Relaxed structures: P4/nmm LiOH(001) on P213 ZrOS(100)

5 cells of LiOH(001) on 2 of ZrOS(100), with [2-10] along [011]; the film is strained by +3.0% and +3.0% in the plane and −3.2% along its normal. The learned potential PET-MAD placed the film on the substrate, for up to three pairs of terminations. DFT then relaxed up to 6 Å on each side of the interface, with the rest of the substrate held and the rest of the film rigid, and the same atoms of each slab alone.

The interface (50 H, 50 Li, 78 O, 28 S and 28 Zr atoms), relaxed in r2SCAN+rVV10:
234
Lattice="5.708 5.708 0 -5.708 5.708 0 0 0 51.84" pbc="T T F"
O -4.871 6.284 6.647
O 0.837 6.284 6.647
S -2.281 5.129 6.746
S 3.427 5.129 6.746
Zr -0.854 1.415 6.816
Zr -0.854 7.123 6.816
S 0.43 3.29 7.753
O -2.413 8.038 7.796
O 3.295 8.038 7.796
S 0.43 8.998 7.753
Zr -3.823 6.669 8.286
Zr 1.885 6.669 8.286
Zr -1.813 3.849 9.06
Zr -1.813 9.557 9.06
S -0.495 0.503 9.51
S -0.495 6.211 9.51
O -3.371 5.128 9.585
O 2.337 5.128 9.585
S -3.315 8.073 10.606
S 2.393 8.073 10.606
O -0.539 3.416 10.655
O -0.539 9.124 10.655
Zr -4.658 4.66 11.123
Zr 1.05 4.66 11.123
Zr -1.022 1.832 11.912
Zr -1.022 7.54 11.912
O 0.54 0.54 12.394
O 0.54 6.248 12.394
S -2.381 5.235 12.461
S 3.327 5.235 12.461
S 0.473 3.327 13.407
S 0.473 9.035 13.407
O -2.314 2.314 13.474
O -2.314 8.022 13.474
Zr -3.876 6.73 13.957
Zr 1.832 6.73 13.957
Zr -1.832 3.876 14.766
Zr 3.876 3.876 14.766
O -3.394 5.168 15.248
O 2.314 5.168 15.248
S -0.473 0.473 15.316
S -0.473 6.181 15.316
S 2.381 2.381 16.261
O -0.54 3.394 16.328
S 2.381 8.089 16.261
O -0.54 9.102 16.328
Zr -4.686 4.686 16.811
Zr 1.022 4.686 16.811
Zr -1.022 1.832 17.62
Zr -1.022 7.54 17.62
O 0.54 0.54 18.102
O 0.54 6.248 18.102
S -2.381 5.235 18.169
S 3.327 5.235 18.169
S 0.473 3.327 19.115
S 0.473 9.035 19.115
O -2.314 2.314 19.183
O -2.314 8.022 19.183
Zr -3.876 6.73 19.665
Zr 1.832 6.73 19.665
Zr -1.832 3.875 20.476
Zr -1.8 9.577 20.489
O -3.409 5.147 20.924
O 2.313 5.138 20.903
S -0.476 0.476 21.012
S -0.492 6.189 20.992
O -0.553 3.393 22.034
S -3.327 8.067 22.016
S 2.368 8.068 21.991
O -0.528 9.096 22.061
Zr 1.016 4.686 22.45
Zr -4.673 4.708 22.518
Zr -1.069 1.85 23.354
Zr -1.051 7.542 23.362
O 0.435 0.523 23.84
S 3.29 5.167 23.794
O 0.456 6.224 23.761
S -2.466 5.226 23.86
S 0.607 3.387 24.725
S 0.633 9.017 24.788
O 3.561 7.848 25.044
Zr 1.912 6.785 25.091
Zr -3.809 6.933 25.113
O -1.962 7.669 25.225
H -4.682 4.801 26.032
H 3.375 5.228 26.048
H -0.414 6.75 26.085
H -0.851 3.916 26.293
H 1.516 3.16 26.529
O -4.445 5.566 26.63
O 0.346 6.697 26.697
O 3.043 5.763 26.81
Li -1.826 2.147 27.123
O 1.908 2.57 27.215
O -1.123 3.884 27.229
Li -1.944 7.82 27.247
Li 0.48 8.623 27.242
Li -2.851 4.52 27.484
Li 5.029 5.477 27.501
Li -0.539 5.469 27.932
Li 2.714 4.203 27.957
Li 1.708 6.475 27.999
Li -4.183 6.686 28.149
O 2.127 8.356 28.14
O -1.084 9.368 28.123
Li 0.284 3.131 28.213
O -2.298 6.218 28.467
O -0.329 1.307 28.567
O 1.131 4.903 28.886
H 2.311 8.537 29.068
H -0.882 9.218 29.053
H -0.756 1.234 29.426
H -2.162 6.373 29.407
H 1.082 4.891 29.844
H 2.191 2.656 29.92
H -1.328 3.819 29.922
H -4.745 4.922 29.921
H 3.209 5.935 29.93
H -0.064 7.164 29.921
O 2.164 2.617 30.88
O -1.261 3.758 30.88
O -4.686 4.9 30.88
O 3.305 6.042 30.88
O -0.12 7.183 30.88
Li -1.832 2.046 31.675
Li 0.45 3.186 31.674
Li -2.974 4.328 31.674
Li 2.734 4.33 31.675
Li -0.69 5.471 31.675
Li 5.017 5.47 31.674
Li -4.115 6.613 31.675
Li 1.592 6.611 31.674
Li -1.833 7.753 31.674
Li 0.451 8.896 31.675
O -0.12 1.475 32.468
O 1.022 4.899 32.468
O -2.403 6.041 32.468
O 2.163 8.324 32.468
O -1.262 9.466 32.468
H -0.121 1.474 33.432
H 1.02 4.899 33.432
H -2.404 6.041 33.432
H 2.162 8.324 33.432
H -1.263 9.466 33.432
H 2.164 2.618 33.873
H -1.261 3.759 33.873
H -4.686 4.901 33.873
H 3.305 6.043 33.873
H -0.119 7.184 33.873
O 2.164 2.617 34.837
O -1.261 3.758 34.837
O -4.686 4.9 34.837
O 3.305 6.042 34.837
O -0.12 7.183 34.837
Li -1.832 2.046 35.632
Li 0.45 3.186 35.63
Li -2.974 4.328 35.63
Li 2.734 4.33 35.632
Li -0.69 5.471 35.632
Li 5.017 5.47 35.63
Li -4.115 6.613 35.632
Li 1.592 6.611 35.63
Li -1.833 7.753 35.63
Li 0.451 8.896 35.632
O -0.12 1.475 36.424
O 1.022 4.899 36.424
O -2.403 6.041 36.424
O 2.163 8.324 36.424
O -1.262 9.466 36.424
H -0.121 1.474 37.388
H 1.02 4.899 37.388
H -2.404 6.041 37.388
H 2.162 8.324 37.388
H -1.263 9.466 37.388
H 2.164 2.618 37.83
H -1.261 3.759 37.83
H -4.686 4.901 37.83
H 3.305 6.043 37.83
H -0.119 7.184 37.83
O 2.164 2.617 38.794
O -1.261 3.758 38.794
O -4.686 4.9 38.794
O 3.305 6.042 38.794
O -0.12 7.183 38.794
Li -1.832 2.046 39.589
Li 0.45 3.186 39.587
Li -2.974 4.328 39.587
Li 2.734 4.33 39.589
Li -0.69 5.471 39.589
Li 5.017 5.47 39.587
Li -4.115 6.613 39.589
Li 1.592 6.611 39.587
Li -1.833 7.753 39.587
Li 0.451 8.896 39.589
O -0.12 1.475 40.381
O 1.022 4.899 40.381
O -2.403 6.041 40.381
O 2.163 8.324 40.381
O -1.262 9.466 40.381
H -0.127 1.469 41.34
H 1.014 4.894 41.34
H -2.411 6.036 41.34
H 2.156 8.319 41.34
H -1.269 9.46 41.34
H 2.144 2.622 41.766
H -1.28 3.764 41.766
H -4.705 4.905 41.766
H 3.286 6.047 41.766
H -0.139 7.189 41.766
O 2.155 2.628 42.726
O -1.27 3.77 42.726
O -4.695 4.911 42.726
O 3.296 6.053 42.726
O -0.129 7.194 42.726
Li -1.841 2.059 43.526
Li 0.44 3.197 43.523
Li -2.985 4.339 43.523
Li 2.725 4.343 43.526
Li -0.699 5.484 43.526
Li 5.006 5.481 43.523
Li -4.124 6.626 43.526
Li 1.581 6.622 43.523
Li -1.844 7.764 43.523
Li 0.442 8.909 43.526
O -0.129 1.486 44.322
O 1.012 4.911 44.322
O -2.412 6.052 44.322
O 2.154 8.336 44.322
O -1.271 9.477 44.322
H -0.132 1.478 45.28
H 1.01 4.903 45.28
H -2.415 6.044 45.28
H 2.151 8.328 45.28
H -1.273 9.469 45.28

The strained slab of P4/nmm LiOH(001) alone (50 H, 50 Li and 50 O atoms), relaxed in r2SCAN+rVV10:
150
Lattice="5.708 5.708 0 -5.708 5.708 0 0 0 33.6" pbc="T T F"
H -4.674 4.891 7.15
H -0.117 7.167 7.149
H 2.17 2.606 7.156
H -1.25 3.744 7.153
H 3.311 6.023 7.151
O 2.173 2.608 8.113
O -1.25 3.749 8.11
O -4.675 4.892 8.108
O 3.315 6.032 8.108
O -0.111 7.174 8.107
Li -1.824 2.037 8.906
Li 0.46 3.181 8.91
Li -2.964 4.322 8.905
Li 2.744 4.321 8.912
Li -0.682 5.463 8.908
Li 5.027 5.464 8.904
Li -4.106 6.604 8.91
Li 1.602 6.606 8.902
Li -1.823 7.747 8.906
Li 0.461 8.887 8.903
O -0.109 1.467 9.705
O 1.034 4.895 9.706
O -2.39 6.034 9.705
O 2.175 8.317 9.702
O -1.247 9.459 9.704
H -0.128 1.456 10.665
H 1.015 4.89 10.666
H -2.408 6.024 10.665
H 2.155 8.309 10.662
H -1.261 9.451 10.664
H 2.16 2.603 11.091
H -1.264 3.746 11.091
H -4.691 4.887 11.091
H 3.303 6.03 11.091
H -0.123 7.171 11.091
O 2.175 2.611 12.051
O -1.25 3.753 12.051
O -4.675 4.894 12.051
O 3.317 6.036 12.051
O -0.108 7.178 12.051
Li -1.821 2.041 12.846
Li 0.462 3.181 12.844
Li -2.963 4.322 12.844
Li 2.746 4.324 12.846
Li -0.679 5.466 12.846
Li 5.028 5.464 12.844
Li -4.104 6.607 12.846
Li 1.603 6.606 12.844
Li -1.822 7.747 12.844
Li 0.462 8.89 12.846
O -0.109 1.469 13.638
O 1.033 4.894 13.638
O -2.392 6.035 13.638
O 2.174 8.319 13.638
O -1.25 9.46 13.638
H -0.11 1.469 14.602
H 1.032 4.894 14.602
H -2.393 6.035 14.602
H 2.173 8.318 14.602
H -1.252 9.46 14.602
H 2.175 2.612 15.044
H -1.25 3.754 15.044
H -4.675 4.896 15.044
H 3.317 6.037 15.044
H -0.108 7.179 15.044
O 2.175 2.611 16.008
O -1.25 3.753 16.008
O -4.675 4.894 16.008
O 3.317 6.036 16.008
O -0.108 7.178 16.008
Li -1.821 2.041 16.803
Li 0.462 3.181 16.801
Li -2.963 4.322 16.801
Li 2.746 4.324 16.803
Li -0.679 5.466 16.803
Li 5.028 5.464 16.801
Li -4.104 6.607 16.803
Li 1.603 6.606 16.801
Li -1.822 7.747 16.801
Li 0.462 8.89 16.803
O -0.109 1.469 17.595
O 1.033 4.894 17.595
O -2.392 6.035 17.595
O 2.174 8.319 17.595
O -1.25 9.46 17.595
H -0.11 1.469 18.559
H 1.032 4.894 18.559
H -2.393 6.035 18.559
H 2.173 8.318 18.559
H -1.252 9.46 18.559
H 2.175 2.612 19
H -1.25 3.754 19
H -4.675 4.896 19
H 3.317 6.037 19
H -0.108 7.179 19
O 2.175 2.611 19.964
O -1.25 3.753 19.964
O -4.675 4.894 19.964
O 3.317 6.036 19.964
O -0.108 7.178 19.964
Li -1.821 2.041 20.759
Li 0.462 3.181 20.758
Li -2.963 4.322 20.758
Li 2.746 4.324 20.759
Li -0.679 5.466 20.759
Li 5.028 5.464 20.758
Li -4.104 6.607 20.759
Li 1.603 6.606 20.758
Li -1.822 7.747 20.758
Li 0.462 8.89 20.759
O -0.109 1.469 21.552
O 1.033 4.894 21.552
O -2.392 6.035 21.552
O 2.174 8.319 21.552
O -1.25 9.46 21.552
H -0.116 1.464 22.511
H 1.025 4.889 22.511
H -2.399 6.03 22.511
H 2.167 8.313 22.511
H -1.258 9.455 22.511
H 2.156 2.617 22.937
H -1.269 3.758 22.937
H -4.694 4.9 22.937
H 3.297 6.042 22.937
H -0.128 7.183 22.937
O 2.166 2.623 23.897
O -1.259 3.764 23.897
O -4.684 4.906 23.897
O 3.307 6.047 23.897
O -0.117 7.189 23.897
Li -1.83 2.054 24.696
Li 0.451 3.192 24.694
Li -2.974 4.334 24.694
Li 2.737 4.337 24.696
Li -0.688 5.479 24.696
Li 5.017 5.475 24.694
Li -4.113 6.62 24.696
Li 1.593 6.617 24.694
Li -1.832 7.758 24.694
Li 0.453 8.904 24.696
O -0.118 1.481 25.493
O 1.024 4.905 25.493
O -2.401 6.047 25.493
O 2.165 8.33 25.493
O -1.26 9.472 25.493
H -0.121 1.472 26.451
H 1.021 4.897 26.451
H -2.404 6.039 26.451
H 2.163 8.322 26.451
H -1.262 9.464 26.451

The interface (50 H, 50 Li, 78 O, 28 S and 28 Zr atoms), relaxed in r2SCAN+rVV10:
234
Lattice="5.708 5.708 0 -5.708 5.708 0 0 0 53.76" pbc="T T F"
S -3.13 8.063 7.338
S 2.578 8.063 7.338
O -0.296 3.293 7.496
O -0.296 9.001 7.496
Zr 1.189 4.28 8.181
Zr 1.189 9.988 8.181
Zr -1.046 1.896 8.729
Zr -1.046 7.604 8.729
O -5.16 6.179 9
O 0.548 6.179 9
S -2.275 5.222 9.251
S 3.433 5.222 9.251
O -2.269 2.306 10.349
S 0.511 3.268 10.34
O -2.269 8.014 10.349
S 0.511 8.976 10.34
Zr -3.879 6.698 10.635
Zr 1.829 6.698 10.635
Zr -1.859 3.899 11.612
Zr 3.849 3.899 11.612
O -3.409 5.192 12.016
O 2.299 5.192 12.016
S -0.448 0.463 12.09
S -0.448 6.171 12.09
S 2.381 2.381 13.058
O -0.54 3.394 13.125
S 2.381 8.089 13.058
O -0.54 9.102 13.125
Zr -4.686 4.686 13.607
Zr 1.022 4.686 13.607
Zr -1.022 1.832 14.417
Zr -1.022 7.54 14.417
O 0.54 0.54 14.899
O 0.54 6.248 14.899
S -2.381 5.235 14.966
S 3.327 5.235 14.966
S 0.473 3.327 15.912
S 0.473 9.035 15.912
O -2.314 2.314 15.979
O -2.314 8.022 15.979
Zr -3.876 6.73 16.461
Zr 1.832 6.73 16.461
Zr -1.832 3.876 17.271
Zr 3.876 3.876 17.271
S -0.473 0.473 17.82
O -3.394 5.168 17.753
O 2.314 5.168 17.753
S -0.473 6.181 17.82
S 2.381 2.381 18.766
O -0.54 3.394 18.833
S 2.381 8.089 18.766
O -0.54 9.102 18.833
Zr -4.686 4.686 19.315
Zr 1.022 4.686 19.315
Zr -1.022 1.832 20.125
Zr -1.022 7.54 20.125
O 0.54 0.54 20.607
O 0.54 6.248 20.607
S -2.381 5.235 20.674
S 3.327 5.235 20.674
S 0.459 3.328 21.635
S 0.463 9.029 21.634
O -2.306 2.338 21.717
O -2.309 8.038 21.707
Zr -3.871 6.747 22.129
Zr 1.849 6.745 22.136
Zr -1.816 9.554 23.046
Zr -1.814 3.862 23.076
O -3.424 5.149 23.35
O 2.329 5.176 23.431
S -0.5 6.154 23.384
S 5.206 6.166 23.433
S 2.262 2.384 24.488
S 2.33 8.048 24.507
O -0.506 3.353 24.723
O -0.589 9.071 24.677
Zr -4.688 4.706 24.934
Zr 1 4.797 24.944
Zr -1.108 1.567 25.739
Zr -1.271 7.265 25.714
S -2.521 5.093 26.243
O 0.271 6.191 26.191
O 0.265 0.266 26.265
S 3.01 5.384 26.575
H -1.887 9.342 27.024
H 1.428 8.04 27.385
O -1.578 8.45 27.368
O -0.766 2.147 27.799
H 0.152 5.664 27.779
H 0.129 1.775 27.888
H -3.314 6.265 27.86
O 1.419 8.472 28.248
Li 4.367 5.942 28.604
O 0.164 5.4 28.718
Li -0.299 9.009 28.744
O -3.325 6.38 28.827
Li -3.815 4.54 28.865
Li 1.91 4.855 28.909
Li 3.146 8.081 28.908
Li -0.318 3.651 29.067
Li -2.609 8.042 29.054
Li -1.564 5.796 29.344
Li 0.871 7.001 29.422
O 0.006 10.79 29.622
O 2.83 6.346 29.722
O 1.47 3.095 29.834
O -2.057 3.913 29.888
Li 1.061 1.064 30.009
O -0.951 7.697 30.044
H -0.39 10.562 30.471
H 3.088 6.277 30.646
H 1.404 3.482 30.715
H -2.299 3.923 30.817
H -0.901 7.994 30.955
H 3.537 4.135 31.137
H 0.186 5.399 31.124
H 1.36 8.886 31.126
H -1.054 2.176 31.161
H -2.792 6.652 31.201
O -0.878 1.954 32.083
O 3.689 4.237 32.083
O 0.264 5.378 32.083
O -3.161 6.52 32.083
O 1.405 8.803 32.083
Li 0.834 1.382 32.876
Li -0.307 3.667 32.878
Li -3.732 4.808 32.878
Li 1.976 4.806 32.876
Li -1.449 5.948 32.876
Li 4.259 5.95 32.878
Li 0.835 7.091 32.878
Li -2.59 8.233 32.878
Li 3.117 8.231 32.876
Li -0.308 9.373 32.876
O 1.405 3.095 33.67
O -2.02 4.236 33.67
O 2.547 6.519 33.67
O -0.878 7.661 33.67
O 0.263 11.086 33.67
H 1.404 3.094 34.635
H -2.021 4.236 34.635
H 2.546 6.519 34.635
H -0.879 7.661 34.635
H 0.262 11.086 34.635
H -0.878 1.955 35.076
H 3.689 4.238 35.076
H 0.264 5.38 35.076
H -3.161 6.521 35.076
H 1.406 8.804 35.076
O -0.878 1.954 36.04
O 3.689 4.237 36.04
O 0.264 5.378 36.04
O -3.161 6.52 36.04
O 1.405 8.803 36.04
Li 0.834 1.382 36.833
Li -0.307 3.667 36.835
Li -3.732 4.808 36.835
Li 1.976 4.806 36.833
Li -1.449 5.948 36.833
Li 4.259 5.95 36.835
Li 0.835 7.091 36.835
Li -2.59 8.233 36.835
Li 3.117 8.231 36.833
Li -0.308 9.373 36.833
O 1.405 3.095 37.627
O -2.02 4.236 37.627
O 2.547 6.519 37.627
O -0.878 7.661 37.627
O 0.263 11.086 37.627
H 1.404 3.094 38.591
H -2.021 4.236 38.591
H 2.546 6.519 38.591
H -0.879 7.661 38.591
H 0.262 11.086 38.591
H -0.878 1.955 39.033
H 3.689 4.238 39.033
H 0.264 5.38 39.033
H -3.161 6.521 39.033
H 1.406 8.804 39.033
O -0.878 1.954 39.997
O 3.689 4.237 39.997
O 0.264 5.378 39.997
O -3.161 6.52 39.997
O 1.405 8.803 39.997
Li 0.834 1.382 40.79
Li -0.307 3.667 40.792
Li -3.732 4.808 40.792
Li 1.976 4.806 40.79
Li -1.449 5.948 40.79
Li 4.259 5.95 40.792
Li 0.835 7.091 40.792
Li -2.59 8.233 40.792
Li 3.117 8.231 40.79
Li -0.308 9.373 40.79
O 1.405 3.095 41.584
O -2.02 4.236 41.584
O 2.547 6.519 41.584
O -0.878 7.661 41.584
O 0.263 11.086 41.584
H 1.398 3.089 42.543
H -2.027 4.231 42.543
H 2.539 6.514 42.543
H -0.886 7.656 42.543
H 0.256 11.081 42.543
H -0.897 1.959 42.969
H 3.669 4.242 42.969
H 0.245 5.384 42.969
H -3.18 6.526 42.969
H 1.386 8.809 42.969
O -0.887 1.965 43.929
O 3.68 4.248 43.929
O 0.255 5.39 43.929
O -3.17 6.531 43.929
O 1.396 8.815 43.929
Li 0.823 1.393 44.726
Li -0.316 3.68 44.729
Li -3.741 4.821 44.729
Li 1.965 4.818 44.726
Li -1.46 5.959 44.726
Li 4.25 5.963 44.729
Li 0.826 7.104 44.729
Li -2.599 8.246 44.729
Li 3.106 8.242 44.726
Li -0.319 9.384 44.726
O 1.396 3.106 45.525
O -2.029 4.248 45.525
O 2.538 6.531 45.525
O -0.887 7.673 45.525
O 0.254 11.097 45.525
H 1.393 3.098 46.483
H -2.031 4.24 46.483
H 2.535 6.523 46.483
H -0.89 7.665 46.483
H 0.252 11.089 46.483

The interface (50 H, 50 Li, 78 O, 28 S and 28 Zr atoms), relaxed in r2SCAN+rVV10:
234
Lattice="5.708 5.708 0 -5.708 5.708 0 0 0 53.76" pbc="T T F"
S -0.158 0.614 6.717
S -0.158 6.322 6.717
O -0.412 3.346 7.735
O -0.412 9.054 7.735
Zr 0.767 4.808 8.268
Zr 0.767 10.515 8.268
Zr -0.911 1.88 8.895
Zr -0.911 7.588 8.895
S -2.48 5.301 9.248
S 3.228 5.301 9.248
O 0.475 0.588 9.624
O 0.475 6.296 9.624
O -2.372 2.386 10.367
O -2.372 8.094 10.367
S 0.463 3.357 10.528
S 0.463 9.065 10.528
Zr -3.829 6.763 11.02
Zr 1.879 6.763 11.02
Zr -1.824 3.859 11.761
Zr -1.824 9.567 11.761
O -3.378 5.158 12.244
O 2.33 5.158 12.244
S -0.499 6.185 12.361
S 5.209 6.185 12.361
S 2.381 2.381 13.277
O -0.54 3.394 13.345
S 2.381 8.089 13.277
O -0.54 9.102 13.345
Zr -4.686 4.686 13.827
Zr 1.022 4.686 13.827
Zr -1.022 1.832 14.636
Zr -1.022 7.54 14.636
O 0.54 0.54 15.118
O 0.54 6.248 15.118
S -2.381 5.235 15.185
S 3.327 5.235 15.185
S 0.473 3.327 16.131
S 0.473 9.035 16.131
O -2.314 2.314 16.198
O -2.314 8.022 16.198
Zr -3.876 6.73 16.681
Zr 1.832 6.73 16.681
Zr -1.832 3.876 17.49
Zr 3.876 3.876 17.49
S -0.473 0.473 18.04
O -3.394 5.168 17.972
O 2.314 5.168 17.972
S -0.473 6.181 18.04
S 2.381 2.381 18.985
S 2.381 8.089 18.985
O -0.54 3.394 19.052
O -0.54 9.102 19.052
Zr -4.686 4.686 19.535
Zr 1.022 4.686 19.535
Zr -1.022 1.832 20.344
Zr -1.022 7.54 20.344
O 0.54 0.54 20.826
O 0.54 6.248 20.826
S -2.381 5.235 20.893
S 3.327 5.235 20.893
S 0.458 3.336 21.843
O -2.33 8.014 21.903
O 3.359 7.999 21.888
S 0.47 9.03 21.853
Zr -3.896 6.747 22.41
Zr 1.821 6.691 22.412
Zr -1.955 3.879 23.139
Zr 3.842 3.86 23.206
S -0.488 6.154 23.709
S 5.183 6.179 23.668
O -3.399 5.23 23.766
O 2.341 5.175 23.755
O -0.727 3.348 24.642
S -3.335 8.078 24.734
S 2.279 8.099 24.712
O -0.606 9.165 24.799
Zr 0.893 4.466 25.132
Zr 0.906 10.424 25.228
Zr -1.032 1.738 26.013
Zr -0.401 7.433 26.015
O 0.919 6.003 26.382
O 0.366 0.397 26.478
H 2.443 6.689 27.137
H -2.717 7.196 27.076
O -1.855 6.77 27.183
S 0.145 3.298 27.405
O 3.32 6.966 27.486
S 0.628 9.05 27.624
H 2.191 4.083 28.083
H -4.267 6.537 28.084
H -0.394 4.993 28.591
O 2.699 4.223 28.89
O -3.924 6.619 28.988
Li 2.526 8.264 28.956
Li 3.372 5.918 29.138
Li -2.083 6.323 29.125
Li -1.241 9.521 29.258
O -0.474 5.458 29.443
Li 0.128 1.538 29.576
Li -4.478 4.945 29.579
Li 0.171 7.171 29.595
Li 2.289 2.587 29.738
Li 1.245 4.889 29.997
O 5.064 5.526 30.062
O 1.972 6.786 30.146
O -2.986 3.943 30.276
O -1.501 7.946 30.283
Li -1.114 4.052 30.468
O 0.535 3.047 30.672
H 4.841 5.484 30.998
H 2.168 7.073 31.042
H -3.315 3.594 31.111
H -1.52 7.82 31.235
H 0.659 2.757 31.58
H -1.651 1.95 31.708
H 2.871 4.194 31.707
H -0.559 5.661 31.731
H -3.994 6.456 31.708
H 0.361 8.848 31.716
O -1.748 1.994 32.664
O 2.818 4.277 32.664
O -0.607 5.418 32.664
O -4.032 6.56 32.664
O 0.535 8.843 32.664
Li -0.037 1.421 33.457
Li 2.247 2.565 33.459
Li -1.178 3.706 33.459
Li -4.603 4.848 33.459
Li 1.105 4.846 33.457
Li -2.32 5.988 33.457
Li 3.389 5.99 33.459
Li -0.036 7.131 33.459
Li 2.247 8.271 33.457
Li -1.178 9.413 33.457
O 0.534 3.135 34.251
O -2.89 4.276 34.251
O 5.101 5.418 34.251
O 1.676 6.559 34.251
O -1.749 7.701 34.251
H 0.533 3.134 35.215
H -2.892 4.276 35.215
H 5.1 5.417 35.215
H 1.675 6.559 35.215
H -1.75 7.701 35.215
H -1.748 1.994 35.657
H 2.818 4.278 35.657
H -0.607 5.419 35.657
H -4.031 6.561 35.657
H 0.535 8.844 35.657
O -1.748 1.994 36.62
O 2.818 4.277 36.62
O -0.607 5.418 36.62
O -4.032 6.56 36.62
O 0.535 8.843 36.62
Li -0.037 1.421 37.414
Li 2.247 2.565 37.416
Li -1.178 3.706 37.416
Li -4.603 4.848 37.416
Li 1.105 4.846 37.414
Li -2.32 5.988 37.414
Li 3.389 5.99 37.416
Li -0.036 7.131 37.416
Li 2.247 8.271 37.414
Li -1.178 9.413 37.414
O 0.534 3.135 38.208
O -2.89 4.276 38.208
O 5.101 5.418 38.208
O 1.676 6.559 38.208
O -1.749 7.701 38.208
H 0.533 3.134 39.172
H -2.892 4.276 39.172
H 5.1 5.417 39.172
H 1.675 6.559 39.172
H -1.75 7.701 39.172
H -1.748 1.994 39.613
H 2.818 4.278 39.613
H -0.607 5.419 39.613
H -4.031 6.561 39.613
H 0.535 8.844 39.613
O -1.748 1.994 40.577
O 2.818 4.277 40.577
O -0.607 5.418 40.577
O -4.032 6.56 40.577
O 0.535 8.843 40.577
Li -0.037 1.421 41.37
Li 2.247 2.565 41.372
Li -1.178 3.706 41.372
Li -4.603 4.848 41.372
Li 1.105 4.846 41.37
Li -2.32 5.988 41.37
Li 3.389 5.99 41.372
Li -0.036 7.131 41.372
Li 2.247 8.271 41.37
Li -1.178 9.413 41.37
O 0.534 3.135 42.164
O -2.89 4.276 42.164
O 5.101 5.418 42.164
O 1.676 6.559 42.164
O -1.749 7.701 42.164
H 0.527 3.129 43.124
H -2.898 4.271 43.124
H 5.093 5.412 43.124
H 1.669 6.554 43.124
H -1.756 7.696 43.124
H -1.768 1.999 43.55
H 2.799 4.282 43.55
H -0.626 5.424 43.55
H -4.051 6.566 43.55
H 0.516 8.849 43.55
O -1.757 2.005 44.51
O 2.809 4.288 44.51
O -0.616 5.43 44.51
O -4.041 6.571 44.51
O 0.526 8.854 44.51
Li -0.048 1.433 45.307
Li 2.238 2.578 45.309
Li -1.187 3.72 45.309
Li -4.611 4.861 45.309
Li 1.094 4.857 45.307
Li -2.331 5.999 45.307
Li 3.38 6.003 45.309
Li -0.045 7.144 45.309
Li 2.236 8.282 45.307
Li -1.189 9.424 45.307
O 0.525 3.146 46.106
O -2.9 4.287 46.106
O 5.092 5.429 46.106
O 1.667 6.571 46.106
O -1.758 7.712 46.106
H 0.523 3.138 47.064
H -2.902 4.279 47.064
H 5.089 5.421 47.064
H 1.664 6.563 47.064
H -1.76 7.704 47.064
